Relaxed structures from a DFT study of the bcc Mo(110) / about 10 Å of melt-quenched Ta3SiN2 / bcc Mo(110) junction

They can include metastable forms and reference structures, such as a clean host or a free molecule. Learned potentials proposed many of the starting structures, and made any amorphous part.

One of the parted halves (Mo60N), relaxed in r2SCAN with the first 24 atoms held:
61
Lattice="8.9117 0 0 -4.4559 9.4523 0 0 0 43" pbc="T T F"
Mo 2.228 0 6.5
Mo 6.684 0 6.5
Mo 0 1.575 6.5
Mo 4.456 1.575 6.5
Mo 2.228 3.151 6.5
Mo 6.684 3.151 6.5
Mo 0 4.726 6.5
Mo 4.456 4.726 6.5
Mo -2.228 6.302 6.5
Mo 2.228 6.302 6.5
Mo 0 7.877 6.5
Mo 4.456 7.877 6.5
Mo 0 0 8.728
Mo 4.456 0 8.728
Mo 2.228 1.575 8.728
Mo 6.684 1.575 8.728
Mo 0 3.151 8.728
Mo 4.456 3.151 8.728
Mo -2.228 4.726 8.728
Mo 2.228 4.726 8.728
Mo 0 6.302 8.728
Mo 4.456 6.302 8.728
Mo -2.228 7.877 8.728
Mo 2.228 7.877 8.728
Mo -0.001 1.569 10.964
Mo 4.454 1.58 10.964
Mo 2.221 3.153 10.955
Mo 6.69 3.15 10.951
Mo -0.001 4.724 10.96
Mo 4.458 4.721 10.955
Mo -2.233 6.3 10.96
Mo 2.232 6.302 10.961
Mo -0.002 7.877 10.961
Mo 4.459 7.878 10.954
Mo -2.222 9.451 10.951
Mo 2.222 9.45 10.955
Mo 0.011 0.015 13.17
Mo 2.228 1.577 13.203
Mo 6.683 1.571 13.203
Mo -0.004 3.15 13.194
Mo 4.467 3.133 13.172
Mo 2.236 4.717 13.213
Mo 6.679 4.717 13.209
Mo 0.006 6.3 13.185
Mo 4.459 6.301 13.205
Mo -2.233 7.887 13.209
Mo 2.237 7.883 13.211
Mo -0.006 9.45 13.194
Mo 2.228 0.003 15.332
Mo 0.003 1.526 15.311
Mo 4.459 1.618 15.313
Mo 6.68 3.147 15.332
Mo 2.231 3.153 15.301
Mo -0.01 4.706 15.347
Mo -2.108 6.3 15.318
Mo -0.011 7.886 15.342
Mo 2.235 9.446 15.301
Mo 4.458 4.762 15.408
Mo 2.113 6.302 15.392
Mo 4.452 7.832 15.409
N 3.869 6.296 16.465

One of the parted halves (Mo60N19Si10Ta30), relaxed in r2SCAN with the first 24 atoms held:
119
Lattice="8.9117 0 0 -4.4559 9.4523 0 0 0 43" pbc="T T F"
Mo 1.494 0.262 34.08
Mo 5.95 0.262 34.08
Mo -0.734 1.837 34.08
Mo 3.722 1.837 34.08
Mo 1.494 3.413 34.08
Mo 5.95 3.413 34.08
Mo -0.734 4.988 34.08
Mo 3.722 4.988 34.08
Mo -2.962 6.563 34.08
Mo 1.494 6.563 34.08
Mo -0.734 8.139 34.08
Mo 3.722 8.139 34.08
Mo 3.722 0.262 36.308
Mo 8.178 0.262 36.308
Mo 1.494 1.837 36.308
Mo 5.95 1.837 36.308
Mo -0.734 3.413 36.308
Mo 3.722 3.413 36.308
Mo 1.494 4.988 36.308
Mo 5.95 4.988 36.308
Mo -0.734 6.563 36.308
Mo 3.722 6.563 36.308
Mo -2.962 8.139 36.308
Mo 1.494 8.139 36.308
N 3.534 0.271 16.842
N -2.238 6.2 17.308
Si 7.575 0.774 17.357
Ta 0.855 8.89 17.634
N 1.779 7.017 17.706
Ta -2.028 8.3 17.704
N 4.215 4.008 17.792
Ta -0.334 6.047 17.773
Ta 0.061 2.831 17.917
Ta 3.183 1.899 18.019
Ta 2.473 5.019 18.131
Ta 5.939 3.004 18.307
N 5.034 7.957 18.647
Ta 5.253 5.821 18.673
N 5.036 1.348 18.961
N 0.56 4.747 19.022
N -0.468 7.697 18.986
Ta 3.107 7.741 19.204
Ta 0.899 0.504 19.349
N -1.269 3.018 19.506
Ta 6.997 1.008 20.082
N 2.564 1.743 20.062
Ta -0.572 9.437 20.1
Ta 0.906 3.205 20.397
Si 2.824 5.557 20.57
Ta 0.141 6.168 20.64
Ta 6.67 4.357 20.735
Ta 3.825 3.19 20.969
N 0.019 1.35 21.165
Si -2.321 7.081 21.176
N -0.307 4.252 21.901
Si 5.48 1.209 22.152
Ta -3.811 9.034 22.194
Ta 4.573 6.019 22.321
Ta 2.329 7.843 22.274
Ta -0.475 8.552 22.617
N 0.584 6.642 22.671
Ta -0.991 2.275 22.825
Ta 1.67 4.643 22.766
Si 5.514 3.68 23.09
Ta -1.291 5.723 23.216
N 2.258 0.199 23.332
Ta 3.249 2.056 23.385
N 3.352 9.403 23.463
N 1.154 2.726 23.744
N 2.904 6.222 23.698
Ta 5.957 0.218 24.614
Ta 0.712 0.815 24.758
Ta 1.085 6.641 24.845
Ta 3.773 7.83 24.9
Ta -1.582 8.278 24.938
Ta 3.82 4.791 24.973
Si 5.884 6.26 25.31
Si 4.803 2.455 25.376
Si 1.604 3.449 25.376
Si 7.456 2.264 25.491
Si -0.857 4.862 25.531
N 0.163 8.207 25.982
N 2.203 0.332 26.154
Mo 8.081 0.278 27.28
Mo 1.466 5.006 27.337
Mo 3.715 6.496 27.34
Mo -3.104 8.165 27.283
Mo 3.826 0.255 27.375
Mo 1.465 1.799 27.376
Mo 3.672 3.382 27.449
Mo 5.946 4.949 27.444
Mo -0.764 6.626 27.383
Mo 1.63 8.137 27.389
Mo 5.93 1.811 27.506
Mo -0.727 3.443 27.522
Mo 1.483 0.247 29.608
Mo 5.968 0.253 29.642
Mo -0.722 1.821 29.65
Mo 3.687 1.834 29.641
Mo -0.728 5.012 29.65
Mo 3.701 4.986 29.613
Mo -2.974 6.543 29.588
Mo 1.49 6.572 29.581
Mo 3.736 8.13 29.613
Mo -0.741 8.159 29.571
Mo 1.487 3.43 29.659
Mo 5.935 3.405 29.665
Mo 3.721 0.263 31.842
Mo 8.183 0.254 31.845
Mo 1.497 4.991 31.85
Mo 5.944 4.993 31.849
Mo -0.737 6.564 31.848
Mo 3.72 6.565 31.835
Mo -2.954 8.144 31.837
Mo 1.489 8.134 31.843
Mo 1.49 1.839 31.859
Mo 5.948 1.838 31.86
Mo -0.737 3.408 31.861
Mo 3.72 3.419 31.855
